Relaxed structures from a DFT study of these cases:
- Sn on Zn's site with added H near the interface of amorphous Al2O3 on amorphous InGaZn4O7
- Sn on Zn's site near the interface of amorphous Al2O3 on amorphous InGaZn4O7

They can include metastable forms and reference structures, such as a clean host or a free molecule. Learned potentials proposed many of the starting structures, and made any amorphous part.

A periodic cell (Al52Ga11HIn11O155SnZn43, charge +3), relaxed in r2SCAN:
274
Lattice="11 0 0 0 11 0 0 0 25.5228" pbc="T T T"
O 2.197 0.309 0.046
Zn 3.597 4.373 0.045
Al 3.633 1.344 0.051
Zn 0.563 1.316 0.177
O 5.539 3.89 0.157
Zn 2.367 6.887 0.237
O 8.578 7.756 0.208
Al 10.691 4.584 0.341
Zn 10.553 7.903 0.403
Zn 5.116 8.662 0.384
Ga 6.667 0.509 0.504
In 7.556 5.835 0.623
O 7.021 9.737 0.606
O 3.228 8.808 0.772
Zn 8.635 2.333 1.386
O 3.013 5.601 1.441
O 6.043 7.213 1.455
O 3.981 1.873 1.713
O 10.434 1.577 1.836
O 7.773 4.022 2.034
O 6.896 1.382 2.115
O 10.848 4.486 2.146
O 0.86 7.628 2.103
In 7.758 8.473 2.149
In 5.727 3.207 2.232
Zn 4.467 6.551 2.362
Zn 1.354 5.738 2.523
Zn 2.359 8.889 2.562
O 8.746 6.656 2.667
Zn 10.664 10.919 2.776
Ga 3.071 0.965 3.039
O 1.677 10.694 3.018
O 9.532 9.382 3.058
Zn 0.357 2.793 3.154
O 4.883 4.888 3.28
Zn 10.465 7.665 3.472
In 8.97 4.808 3.597
O 3.811 7.941 3.622
O 6.977 9.608 3.711
Zn 6.325 0.658 3.838
O 2.171 2.421 3.838
O 4.401 10.992 3.879
O 5.498 2.54 4.362
O 1.938 5.479 4.426
Zn 5.257 9.022 4.404
In 3.455 3.872 4.606
O 10.217 3.402 4.714
Zn 5.802 5.736 4.739
Ga 8.663 10.032 4.688
O 10.305 0.191 4.829
O 0.962 8.446 4.84
Zn 2.603 7.299 5.02
Zn 1.111 10.409 4.988
O 9.956 6.41 5.123
O 7.696 0.515 5.348
O 7.604 4.993 5.259
O 6.404 7.358 5.515
Zn 4.261 0.47 5.749
In 0.384 4.861 5.743
Zn 9.436 1.627 5.906
Ga 8.169 6.832 5.885
In 6.448 3.259 6.134
O 4.652 4.724 6.055
O 8.865 8.742 6.079
O 2.387 0.203 6.223
O 5.158 9.732 6.274
In 10.826 8.017 6.535
O 1.789 3.592 6.676
O 3.225 7.712 6.821
Zn 6.664 10.887 6.868
O 5.358 1.494 7.029
Zn 1.466 1.672 6.983
Zn 5.216 7.958 7.026
O 8.201 2.531 7.158
Zn 2.746 9.584 7.407
O 0.551 6.2 7.461
O 10.678 1.453 7.636
O 8.642 6.755 7.767
O 0.811 9.286 7.789
Zn 4.636 5.133 7.942
O 6.177 4.012 8.193
Zn 2.283 6.856 8.264
Zn 4.152 1.335 8.52
Ga 1.926 3.874 8.519
O 5.67 6.8 8.509
Zn 9.67 2.859 8.57
O 7.056 10.181 8.631
Zn 0.066 10.829 8.639
Zn 6.935 2.304 8.735
Zn 7.28 5.529 8.71
In 8.306 8.566 8.777
O 2.487 2.161 8.915
Zn 10.223 5.707 8.9
O 3.753 10.393 8.876
O 3.094 5.157 9.108
O 0.337 4.046 9.412
O 8.74 4.484 9.461
O 9.545 9.988 9.733
Zn 5.511 10.361 9.765
O 5.615 1.414 9.932
O 2.539 7.711 9.947
O 8.48 1.972 10.055
O 1.152 0.02 10.287
Zn 5.499 7.329 10.337
O 10.517 7.017 10.398
O 7.6 7.339 10.422
Ga 8.449 0.231 10.614
In 2.861 9.671 10.691
In 2.126 1.746 11.008
Ga 8.334 3.6 11.134
Ga 1.22 7.257 11.108
Zn 3.487 5.123 11.19
O 4.945 8.991 11.174
Ga 5.348 2.461 11.416
O 6.532 3.905 11.371
Zn 0.366 4.42 11.376
Zn 10.832 10.073 11.402
O 3.665 3.212 11.496
H 6.384 9.752 11.54
O 7.121 10.415 11.625
O 3.486 0.342 11.821
Sn 8.984 6.952 11.766
O 9.525 4.96 11.922
O 4.944 6.232 11.884
O 1.719 5.725 12.045
O 1.216 8.855 12.011
O 0.584 2.65 12.087
O 9.546 0.316 12.179
O 9.501 8.634 12.693
Zn 6.328 5.276 12.811
O 8.42 2.643 12.87
Zn 4.766 7.891 13.004
Ga 10.126 1.926 13.098
O 5.594 1.652 13.165
Zn 8.239 10.009 13.21
Al 4.091 0.522 13.447
O 8.004 6.31 13.537
Zn 0.197 8.561 13.705
O 2.989 7.528 13.832
Zn 9.6 5.176 13.952
Al 1.996 6.038 14.023
Ga 7.088 2.435 14.149
Zn 4.287 3.22 14.135
O 0.164 6.633 14.131
O 6.306 8.328 14.14
Zn 1.516 2.659 14.175
O 2.716 4.396 14.209
O 0.219 1.098 14.252
O 3.133 1.637 14.297
O 4.246 9.967 14.333
O 10.489 3.607 14.416
O 6.204 4.106 14.351
O 7.246 10.68 14.65
O 1.3 9.611 14.868
Al 7.55 7.387 15.007
Al 2.908 8.881 14.972
Al 5.825 9.759 15.264
Al 0.381 10.984 15.539
O 7.815 1.925 15.769
O 9.118 7.806 15.784
O 1.73 5.981 15.902
O 9.712 10.407 15.923
Al 8.153 0.227 16.039
O 4.32 5.697 15.993
Al 0.103 6.728 15.997
Al 10.745 3.739 16.145
Al 2.915 4.463 16.139
Al 5.881 4.783 16.092
O 1.481 3.24 16.246
O 4.607 3.235 16.151
O 6.835 6.367 16.211
O 10.039 5.389 16.492
O 5.351 0.143 16.554
O 3.221 8.362 16.606
O 6.513 8.914 16.694
O 0.873 0.57 17.029
O 7.373 4.153 17.009
Al 9.74 8.961 16.974
Al 4.845 1.774 17.123
O 0.338 8.176 17.05
O 9.834 2.841 17.273
Al 3.566 6.493 17.445
Al 1.624 1.994 17.544
Al 8.535 5.361 17.545
Al 7.946 2.535 17.583
O 7.755 0.083 17.759
Al 6.45 7.471 17.815
Al 1.927 8.627 17.845
O 3.288 1.522 17.932
O 3.045 4.74 17.91
Al 6.114 10.264 18.001
O 6.159 2.333 18.219
O 5.079 6.509 18.427
O 7.82 6.625 18.557
O 2.45 7.184 18.637
O 9.475 9.442 18.661
O 2.217 10.045 18.809
O 1.096 2.948 18.922
Al 10.203 3.079 19.135
O 9.198 4.595 19.083
O 5.946 8.813 19.051
O 8.772 1.934 19.16
O 5.106 0.139 19.33
Al 8.962 0.167 19.283
Al 3.343 0.333 19.251
Al 2.514 4.191 19.481
Al 5.75 3.105 19.738
O 3.946 3.12 20.095
O 6.485 4.695 20.063
O 1.147 5.292 20.076
Al 5.216 5.928 20.101
O 0.735 8.413 20.114
Al 10.004 8.511 20.062
Al 8.21 5.626 20.162
O 10.682 0.263 20.259
Al 2.029 6.958 20.342
Al 1.191 10.144 20.414
O 9.348 7 20.475
O 3.584 5.591 20.64
Al 5.033 8.654 20.574
O 7.753 10.791 20.564
O 2.457 0.42 20.784
Al 6.112 0.356 20.888
O 10.549 3.037 20.964
O 3.301 8.352 20.974
O 5.901 2.079 21.162
O 5.864 7.176 21.191
Al 0.592 4.367 21.439
Al 10.754 1.43 21.683
O 9.536 9.193 21.651
O 5.295 9.989 21.669
Al 4.243 2.643 21.85
O 8.388 5.55 22.032
O 2.207 3.762 22.068
O 1.834 6.64 22.146
Al 9.035 7.302 22.199
Al 8.406 10.477 22.238
O 0.965 10.062 22.35
O 9.24 1.122 22.522
Al 3.3 5.35 22.517
Al 2.362 0.317 22.577
Al 2.968 8.092 22.744
O 3.964 1.156 22.78
O 4.721 4.097 22.812
O 6.839 0.329 22.995
O 1.076 1.608 22.955
O 10.809 4.816 22.981
O 7.643 7.94 23.022
Al 5.977 7.241 23.087
O 4.21 6.857 23.168
Al 8.975 4.576 23.338
O 10.433 7.501 23.301
O 7.568 3.385 23.396
Al 10.624 9.322 23.374
Al 5.076 10.575 23.395
Al 7.907 1.665 23.542
O 3.263 9.858 23.503
Al 0.81 6.361 23.654
Al 1.655 3.26 23.787
O 8.971 9.951 23.908
Al 6.054 4.221 23.981
O 2.307 5.11 24.112
O 5.775 8.883 24.108
O 6.525 5.891 24.21
O 1.924 7.886 24.216
Al 7.717 8.89 24.57
O 3.027 2.731 24.775
Al 2.131 9.573 25.022
O 5.063 0.413 25.099
O 0.403 3.157 25.12
O 9.084 4.747 25.125
O 0.305 9.567 25.094
O 8.036 1.481 25.271
O 0.374 6.146 25.443

A periodic cell (Al52Ga11HIn11O155SnZn43, charge +3), relaxed in r2SCAN:
274
Lattice="11 0 0 0 11 0 0 0 25.5228" pbc="T T T"
O 2.19 0.315 0.024
Al 3.629 1.35 0.039
Zn 3.578 4.38 0.043
Zn 0.559 1.319 0.193
O 5.529 3.898 0.159
O 8.566 7.753 0.199
Al 10.686 4.578 0.347
Zn 2.31 6.925 0.304
Zn 10.533 7.899 0.407
Zn 5.104 8.655 0.392
Ga 6.655 0.506 0.51
In 7.554 5.829 0.634
O 7.011 9.735 0.605
O 3.217 8.823 0.779
Zn 8.625 2.336 1.384
O 3.004 5.596 1.442
O 6.037 7.209 1.45
O 3.969 1.893 1.695
O 10.424 1.581 1.836
O 7.766 4.02 2.044
O 6.887 1.389 2.114
O 10.845 4.485 2.148
O 0.868 7.62 2.086
In 7.752 8.47 2.149
In 5.715 3.211 2.241
Zn 4.466 6.539 2.361
Zn 1.353 5.724 2.543
O 8.747 6.652 2.641
Zn 2.351 8.901 2.581
Zn 10.663 10.924 2.782
Ga 3.064 0.979 3.022
O 9.53 9.383 3.043
O 1.67 10.709 3.012
Zn 0.351 2.795 3.16
O 4.896 4.895 3.301
Zn 10.474 7.674 3.471
In 8.965 4.82 3.608
O 3.806 7.936 3.604
O 6.969 9.604 3.707
O 4.407 0.003 3.828
Zn 6.343 0.647 3.833
O 2.173 2.436 3.829
O 5.479 2.526 4.378
O 1.945 5.487 4.431
Zn 5.226 9.044 4.388
In 3.453 3.883 4.62
O 10.219 3.409 4.716
Ga 8.664 10.032 4.682
O 10.308 0.193 4.825
Zn 5.798 5.772 4.77
O 0.985 8.453 4.811
Zn 2.627 7.302 5.031
Zn 1.127 10.42 5.007
O 9.967 6.409 5.105
O 7.604 5.014 5.265
O 7.681 0.49 5.371
O 6.421 7.389 5.546
Zn 4.298 0.586 5.681
In 0.385 4.872 5.743
Zn 9.441 1.621 5.908
Ga 8.189 6.862 5.897
O 8.909 8.738 6.035
In 6.458 3.274 6.136
O 4.664 4.724 6.062
O 2.438 0.251 6.181
O 5.038 9.755 6.228
In 10.86 8.05 6.527
O 1.816 3.616 6.667
O 3.274 7.684 6.817
Zn 6.606 10.842 6.873
O 5.389 1.507 7.036
Zn 1.507 1.692 6.954
O 8.227 2.553 7.149
Zn 5.276 8.028 7.079
Zn 2.905 9.619 7.345
O 0.558 6.225 7.448
O 10.718 1.495 7.605
O 0.913 9.346 7.702
O 8.666 6.798 7.778
Zn 4.656 5.147 7.942
O 6.206 4.031 8.195
Zn 2.302 6.86 8.238
Zn 9.706 2.907 8.536
Ga 1.961 3.86 8.512
O 5.671 6.799 8.522
O 6.865 9.957 8.541
Zn 4.221 1.229 8.558
Zn 0.111 10.847 8.568
Zn 6.956 2.314 8.716
Zn 7.293 5.563 8.703
In 8.303 8.585 8.846
O 2.561 2.16 8.909
Zn 10.235 5.749 8.879
O 3.893 10.331 8.902
O 3.109 5.152 9.113
O 0.365 4.061 9.399
O 8.769 4.543 9.452
O 9.574 10.071 9.664
O 5.675 1.433 9.939
O 2.48 7.698 9.925
O 8.564 2.054 10.028
Zn 5.702 10.328 10.139
O 1.179 0.041 10.239
Zn 5.49 7.351 10.331
O 10.489 7.067 10.39
O 7.576 7.314 10.454
Ga 8.533 0.334 10.618
In 2.853 9.676 10.603
In 2.157 1.753 10.988
Ga 8.358 3.647 11.107
Zn 3.46 5.091 11.149
Ga 1.192 7.266 11.108
O 4.775 8.884 11.264
Zn 10.861 10.093 11.339
Ga 5.387 2.473 11.408
O 6.561 3.924 11.381
Zn 0.366 4.419 11.352
O 7.19 10.443 11.424
O 3.695 3.204 11.553
O 3.495 0.335 11.798
Sn 8.986 6.986 11.776
O 9.536 4.993 11.93
O 4.91 6.179 11.865
O 1.196 8.866 12.009
O 0.639 2.673 12.107
O 1.694 5.735 12.057
O 9.657 0.377 12.176
O 9.434 8.674 12.727
Zn 6.319 5.293 12.8
Zn 4.389 7.806 12.834
O 8.436 2.659 12.862
Zn 8.227 10.216 13.044
Ga 10.161 1.992 13.12
O 5.621 1.636 13.159
H 6.513 8.647 13.254
Al 4.101 0.512 13.415
O 7.987 6.338 13.553
Zn 0.154 8.6 13.69
Zn 9.577 5.193 13.948
O 2.863 7.512 13.9
Al 1.904 5.999 14.029
Ga 7.09 2.47 14.123
Zn 4.275 3.227 14.094
O 0.104 6.66 14.137
O 6.216 8.242 14.084
Zn 1.553 2.638 14.173
O 2.69 4.384 14.212
O 0.212 1.152 14.31
O 3.168 1.617 14.309
O 6.183 4.117 14.338
O 4.217 9.953 14.337
O 10.484 3.642 14.413
O 7.225 10.551 14.629
O 1.262 9.635 14.87
Al 7.575 7.37 15.042
Al 2.854 8.896 15
Al 5.734 9.823 15.322
Al 0.358 0.002 15.559
O 7.778 1.876 15.738
O 9.102 7.8 15.832
O 1.657 5.93 15.898
O 9.698 10.4 15.917
Al 8.122 0.178 16.007
O 4.275 5.695 15.993
Al 0.062 6.735 16.004
O 4.594 3.241 16.141
Al 10.754 3.752 16.14
Al 2.888 4.452 16.138
Al 5.845 4.779 16.078
O 1.475 3.211 16.248
O 6.752 6.38 16.176
O 10.021 5.389 16.508
O 5.33 0.148 16.565
O 3.196 8.368 16.619
O 6.432 8.875 16.648
O 7.367 4.154 16.973
Al 9.746 8.975 16.989
O 0.842 0.551 17.069
Al 4.825 1.79 17.119
O 0.333 8.177 17.055
O 9.813 2.862 17.255
Al 7.937 2.526 17.544
Al 3.55 6.469 17.464
Al 1.609 1.978 17.555
Al 8.55 5.314 17.573
O 7.735 0.026 17.733
Al 6.422 7.443 17.801
O 3.278 1.511 17.932
O 3.021 4.724 17.913
Al 1.912 8.619 17.869
Al 6.096 10.254 18.019
O 6.155 2.33 18.203
O 5.063 6.482 18.433
O 7.801 6.596 18.529
O 2.436 7.168 18.643
O 9.472 9.438 18.67
O 2.221 10.038 18.822
O 1.078 2.938 18.924
O 5.936 8.791 19.036
O 8.76 1.906 19.118
Al 10.189 3.057 19.134
O 9.181 4.572 19.109
O 5.104 0.129 19.339
Al 8.954 0.149 19.279
Al 3.34 0.331 19.263
Al 2.501 4.182 19.493
Al 5.747 3.09 19.732
O 3.942 3.107 20.087
O 6.476 4.682 20.061
O 1.129 5.285 20.079
Al 5.203 5.91 20.11
O 0.728 8.407 20.105
Al 9.998 8.505 20.068
Al 8.187 5.619 20.172
O 10.672 0.257 20.258
Al 2.02 6.946 20.35
Al 1.182 10.141 20.421
O 9.313 7.004 20.466
O 3.569 5.575 20.637
Al 5.027 8.638 20.572
O 7.746 10.778 20.558
O 2.445 0.422 20.787
Al 6.111 0.347 20.914
O 10.531 3.021 20.96
O 3.296 8.337 20.972
O 5.899 2.073 21.158
O 5.862 7.16 21.184
Al 0.574 4.351 21.438
Al 10.745 1.419 21.687
O 9.535 9.187 21.653
O 5.289 9.969 21.669
Al 4.238 2.637 21.849
O 8.384 5.545 22.035
O 2.198 3.75 22.052
O 1.827 6.637 22.147
Al 9.026 7.295 22.201
Al 8.401 10.466 22.237
O 0.956 10.059 22.349
O 9.228 1.113 22.518
Al 3.289 5.34 22.519
Al 2.353 0.314 22.582
O 3.962 1.144 22.771
O 4.717 4.093 22.805
Al 2.965 8.08 22.75
O 6.827 0.323 22.976
O 1.067 1.604 22.952
O 10.799 4.802 22.981
O 7.633 7.946 23.012
Al 5.972 7.232 23.089
O 4.208 6.843 23.158
Al 8.965 4.569 23.345
O 10.43 7.491 23.293
O 7.557 3.379 23.394
Al 10.618 9.313 23.377
Al 5.064 10.559 23.397
Al 7.896 1.659 23.54
O 3.255 9.849 23.499
Al 0.812 6.353 23.662
Al 1.645 3.259 23.784
O 8.963 9.946 23.907
Al 6.045 4.22 23.985
O 2.289 5.096 24.1
O 5.763 8.874 24.111
O 6.53 5.887 24.205
O 1.927 7.874 24.225
Al 7.705 8.887 24.571
O 3.032 2.734 24.752
Al 2.124 9.571 25.022
O 5.057 0.411 25.093
O 0.404 3.155 25.124
O 9.077 4.733 25.131
O 0.299 9.556 25.091
O 8.023 1.475 25.268
O 0.358 6.142 25.44

A periodic cell (Al52Ga11HIn11O155SnZn43, net moment 1 μB), relaxed in r2SCAN:
274
Lattice="11 0 0 0 11 0 0 0 25.5228" pbc="T T T"
Al 3.608 1.339 0.043
Zn 3.549 4.387 0.035
O 5.487 3.855 0.149
Zn 0.536 1.31 0.194
O 8.554 7.755 0.191
Al 10.669 4.562 0.337
Zn 2.242 6.96 0.371
Zn 10.511 7.884 0.41
Zn 5.089 8.644 0.399
Ga 6.641 0.499 0.5
O 7.004 9.729 0.602
In 7.556 5.824 0.654
O 3.204 8.838 0.793
Zn 8.609 2.303 1.417
O 2.987 5.597 1.434
O 6.02 7.209 1.454
O 3.944 1.843 1.705
O 10.412 1.541 1.829
O 7.737 3.998 2.025
O 6.863 1.374 2.1
O 10.842 4.452 2.129
O 0.882 7.594 2.07
In 5.68 3.199 2.241
In 7.751 8.458 2.153
Zn 4.449 6.531 2.373
Zn 1.349 5.677 2.569
O 8.731 6.603 2.578
Zn 2.363 8.887 2.626
Zn 10.689 10.895 2.809
O 1.668 10.674 3.04
Ga 3.056 0.944 3.059
O 9.532 9.35 3.056
Zn 0.343 2.76 3.159
O 4.843 4.874 3.287
Zn 10.485 7.651 3.468
In 8.951 4.786 3.588
O 3.817 7.923 3.636
O 6.986 9.596 3.704
Zn 6.304 0.652 3.824
O 2.154 2.403 3.834
O 4.406 10.945 3.838
O 5.465 2.529 4.34
O 1.921 5.462 4.447
Zn 5.286 8.984 4.437
O 10.198 3.378 4.696
In 3.428 3.838 4.676
Zn 5.776 5.722 4.742
Ga 8.654 10.057 4.684
O 10.302 0.177 4.82
O 0.958 8.402 4.794
Zn 2.608 7.271 5.045
O 9.909 6.434 5.088
Zn 1.077 10.358 5.11
O 7.583 4.966 5.238
O 7.688 0.562 5.281
O 6.409 7.355 5.487
Zn 4.276 0.445 5.706
In 0.362 4.823 5.772
Zn 9.459 1.659 5.884
Ga 8.149 6.774 5.89
In 6.439 3.233 6.135
O 4.667 4.725 6.064
O 8.862 8.822 6.137
O 2.438 0.204 6.197
O 5.23 9.727 6.287
In 10.838 7.989 6.53
O 1.88 3.603 6.655
O 3.248 7.715 6.823
Zn 6.643 0.042 6.855
O 5.267 1.543 6.964
Zn 1.542 1.684 6.951
O 8.2 2.511 7.135
Zn 5.235 7.947 7.059
O 0.547 6.196 7.439
O 0.833 9.453 7.537
Zn 2.815 9.598 7.464
O 10.733 1.53 7.563
O 8.581 6.81 7.738
Zn 4.639 5.051 7.972
O 6.195 3.956 8.186
Zn 2.316 6.782 8.235
In 8.306 8.883 8.365
Zn 9.7 2.912 8.53
Ga 1.957 3.83 8.53
O 5.641 6.716 8.495
Zn 4.208 1.236 8.552
Zn 7.282 5.509 8.627
O 7.152 10.615 8.634
Zn 0.139 10.909 8.589
Zn 6.991 2.264 8.771
O 2.529 2.118 8.906
Zn 10.228 5.736 8.923
O 3.883 10.32 8.928
O 3.106 5.121 9.133
O 0.364 4.033 9.393
O 8.744 4.526 9.402
O 9.628 10.046 9.561
O 2.37 7.704 9.87
O 5.604 1.482 9.956
O 8.591 2.037 10.039
O 7.36 8.193 10.136
Zn 5.593 10.412 10.147
Zn 5.46 7.349 10.3
O 1.187 10.97 10.259
O 10.444 7.035 10.36
Ga 8.472 0.251 10.462
H 7.291 9.042 10.706
In 2.83 9.604 10.695
In 2.181 1.692 11
Ga 8.418 3.621 11.14
Ga 1.12 7.206 11.099
Zn 3.503 5.128 11.237
O 4.736 8.87 11.243
Zn 10.772 9.908 11.259
Ga 5.382 2.497 11.448
O 6.613 3.87 11.414
Zn 0.435 4.353 11.38
O 7.141 10.401 11.377
O 3.681 3.213 11.555
Sn 8.672 6.907 11.556
O 3.534 0.31 11.803
O 9.649 4.811 11.905
O 5.006 6.178 11.861
O 1.169 8.801 12.016
O 9.591 0.233 12.059
O 0.642 2.563 12.086
O 1.728 5.72 12.069
O 9.383 8.556 12.636
Zn 6.498 5.324 12.792
O 8.476 2.571 12.915
Ga 10.142 1.764 12.957
Zn 4.771 7.846 12.975
Zn 8.08 9.96 13.024
O 5.608 1.629 13.184
Al 4.091 0.532 13.441
Zn 0.047 8.552 13.664
O 8.036 6.135 13.804
Zn 9.701 5.219 13.851
O 3.016 7.519 13.862
Ga 7.112 2.439 14.141
Zn 4.275 3.234 14.076
Al 2.014 6.056 14.063
O 3.087 1.663 14.232
Zn 1.458 2.71 14.158
O 0.239 6.678 14.244
O 6.276 8.236 14.19
O 0.116 1.165 14.326
O 6.171 4.077 14.34
O 2.734 4.425 14.258
O 4.227 9.988 14.344
O 10.688 3.773 14.459
O 7.246 10.594 14.624
O 1.244 9.609 14.813
Al 2.869 8.905 14.936
Al 7.561 7.316 15.045
Al 5.803 9.701 15.239
Al 0.364 10.982 15.525
O 7.781 1.876 15.787
O 9.053 7.831 15.882
Al 8.123 0.175 16.014
O 4.361 5.683 16.033
O 1.825 6.007 16.017
O 9.714 10.423 15.977
Al 5.904 4.768 16.068
Al 0.183 6.722 16.072
O 4.582 3.217 16.151
Al 10.794 3.809 16.18
Al 2.975 4.414 16.164
O 1.518 3.245 16.303
O 6.858 6.356 16.332
O 5.345 0.15 16.552
O 10.1 5.44 16.64
O 3.198 8.415 16.587
O 6.386 8.892 16.727
O 0.934 0.526 17.013
O 7.393 4.136 16.987
Al 9.744 8.972 16.996
Al 4.845 1.766 17.116
O 0.347 8.209 17.076
O 9.862 2.854 17.258
Al 3.508 6.48 17.422
Al 1.623 1.977 17.547
Al 7.967 2.532 17.543
Al 8.493 5.408 17.535
O 7.738 0.004 17.754
Al 6.415 7.465 17.848
Al 1.939 8.66 17.826
O 3.292 1.521 17.955
O 3.079 4.716 17.953
Al 6.078 10.24 17.985
O 6.165 2.324 18.218
O 5.01 6.564 18.468
O 7.77 6.614 18.639
O 2.418 7.202 18.632
O 9.482 9.42 18.696
O 2.209 10.04 18.848
O 1.091 2.913 18.95
O 8.782 1.893 19.113
Al 10.186 3.073 19.113
O 9.143 4.565 19.091
O 5.977 8.826 19.104
O 5.087 0.129 19.335
Al 8.938 0.131 19.26
Al 3.329 0.337 19.269
Al 2.504 4.167 19.501
Al 5.735 3.083 19.731
O 3.935 3.085 20.12
O 6.442 4.675 20.073
O 1.127 5.288 20.067
Al 5.185 5.917 20.1
Al 10.005 8.479 20.082
Al 8.185 5.61 20.171
O 0.73 8.404 20.169
O 10.675 0.249 20.276
Al 2.014 6.955 20.338
Al 1.179 10.136 20.435
O 9.38 6.954 20.502
Al 5.031 8.631 20.587
O 7.751 10.793 20.574
O 3.56 5.566 20.651
O 2.449 0.407 20.809
Al 6.1 0.329 20.866
O 10.508 3.035 20.956
O 3.302 8.328 20.99
O 5.905 2.052 21.162
O 5.845 7.148 21.211
Al 0.553 4.368 21.425
Al 10.733 1.431 21.674
O 9.511 9.171 21.659
O 5.291 9.976 21.675
Al 4.259 2.612 21.857
O 2.163 3.757 22.048
O 8.338 5.543 22.044
O 1.818 6.633 22.149
Al 9.022 7.285 22.211
Al 8.398 10.472 22.241
O 0.947 10.053 22.378
O 9.226 1.119 22.529
Al 3.27 5.324 22.514
Al 2.342 0.306 22.599
O 3.954 1.138 22.793
O 4.699 4.072 22.817
Al 2.961 8.06 22.76
O 1.056 1.604 22.939
O 6.831 0.307 23.016
O 10.769 4.817 22.966
O 7.625 7.927 23.028
Al 5.962 7.211 23.099
O 4.196 6.819 23.176
Al 8.944 4.567 23.34
O 10.423 7.488 23.308
O 7.539 3.369 23.398
Al 10.609 9.305 23.386
Al 5.062 10.555 23.398
O 3.253 9.832 23.501
Al 7.891 1.652 23.552
Al 0.808 6.344 23.666
Al 1.629 3.248 23.773
O 8.959 9.94 23.91
Al 6.026 4.205 23.998
O 2.263 5.079 24.094
O 5.75 8.86 24.114
O 6.512 5.87 24.226
O 1.925 7.858 24.239
Al 7.691 8.886 24.57
O 3 2.726 24.766
Al 2.114 9.56 25.021
O 5.038 0.398 25.095
O 0.371 3.14 25.097
O 9.062 4.731 25.119
O 0.288 9.536 25.102
O 8.022 1.468 25.276
O 0.335 6.128 25.434
O 2.166 0.31 25.504
